Relaxed surfaces of Cs2Ti3BeO8 (P21)

Miller indices refer to the conventional cell with roughly a = 9.0 Å, b = 5.6 Å, c = 9.8 Å, beta = 91.0°. A slab's termination, or an adsorbate's site, needn't be the most stable one. Unless it was free, the lattice is the bulk crystal's, which may come from another functional.

A (100) slab (4 Be, 8 Cs, 32 O and 12 Ti atoms), relaxed in r2SCAN:
56
Lattice="5.6234 0 0 0 9.8426 0 0 0 34.8564" pbc="T T F"
Cs 4.077 8.054 8.741
O 0.069 5.09 9.076
Ti 4.535 4.374 10.333
Ti 1.218 5.832 10.338
O 1.143 7.546 10.344
O 3.001 5.35 10.37
O 4.251 2.649 10.496
O 2.604 9.825 10.565
O 5.478 9.791 10.579
Be 1.234 9.122 11.06
Ti 4.061 0.844 11.158
O 0.087 5.036 11.595
O 1.248 8.934 12.684
Cs 4.083 7.465 12.846
O 4.052 0.899 12.926
Cs 1.293 2.374 12.905
Ti 1.238 9.03 14.443
Be 4.053 0.73 14.537
O 3.115 5.221 15.005
O 0.9 7.223 15.003
O 5.5 0.176 15.081
O 3.779 2.301 15.132
O 0.343 4.275 15.095
O 2.809 9.636 15.078
Ti 4.249 3.879 15.623
Ti 1.444 5.643 15.593
Cs 1.514 1.555 17.427
O 1.429 5.744 17.398
Cs 4.325 8.132 17.429
O 4.241 3.943 17.458
Ti 1.438 5.807 19.233
Ti 4.256 4.043 19.263
O 0.967 7.385 19.724
O 5.62 0.051 19.778
O 3.154 5.412 19.761
O 2.688 9.511 19.776
O 3.712 2.464 19.854
O 0.304 4.466 19.852
Be 1.241 8.956 20.319
Ti 4.049 0.656 20.414
O 1.241 8.787 21.931
Cs 1.272 2.222 22.01
Cs 4.104 7.313 21.951
O 4.059 0.752 22.173
O 2.899 4.651 23.262
Ti 1.249 8.843 23.699
Be 4.045 0.564 23.796
O 2.666 9.738 24.277
O 5.415 9.704 24.291
O 1.439 7.038 24.361
O 3.955 2.141 24.512
Ti 4.03 3.855 24.518
O 0.189 4.337 24.486
Ti 1.723 5.312 24.523
O 2.88 4.597 25.781
Cs 1.265 1.633 26.116

A (100) slab (4 Be, 8 Cs, 32 O and 12 Ti atoms), relaxed in r2SCAN:
56
Lattice="5.6234 0 0 0 9.8426 0 0 0 34.675" pbc="T T F"
Cs 1.25 2.742 8.279
O 3.05 0.396 8.755
O 0.217 0.395 10.041
Be 4.19 0.855 9.978
O 4.295 2.543 9.97
Ti 1.935 9.558 9.967
O 1.789 7.635 10.114
O 5.343 5.343 10.197
O 2.466 4.73 10.28
Ti 4.11 4.084 10.743
Ti 1.307 6.055 10.751
O 3.098 0.327 11.215
O 4.195 3.915 12.585
O 1.277 6.178 12.578
Cs 4.249 8.146 12.848
Cs 1.238 1.78 12.957
Ti 4.211 4.131 14.386
Ti 1.381 5.975 14.402
O 0.276 4.565 14.921
O 3.117 5.524 14.851
O 5.465 0.091 15.05
O 3.686 2.604 15.116
O 0.931 7.459 15.139
O 2.536 9.661 15.053
Be 1.121 9.09 15.627
Ti 3.923 0.769 15.678
Cs 3.984 7.381 17.241
O 1.114 9.035 17.243
O 3.926 0.807 17.432
Cs 1.173 2.462 17.434
Be 3.933 0.752 19.048
Ti 1.111 9.073 18.997
O 3.743 2.383 19.536
O 5.348 0.182 19.622
O 0.875 7.238 19.559
O 2.654 9.752 19.625
O 0.305 4.319 19.824
O 3.087 5.277 19.754
Ti 4.192 3.868 20.273
Ti 1.4 5.711 20.289
Cs 4.05 8.063 21.718
Cs 1.437 1.696 21.827
O 4.089 3.665 22.097
O 1.383 5.928 22.09
O 0.286 9.515 23.46
Ti 4.119 3.788 23.924
Ti 1.299 5.759 23.932
O 5.278 5.112 24.395
O 2.532 4.5 24.478
O 4.601 2.208 24.561
O 3.029 9.448 24.634
Ti 4.746 0.284 24.708
O 1.483 7.299 24.706
Be 1.378 8.987 24.697
O 0.238 9.446 25.92
Cs 4.062 7.1 26.396
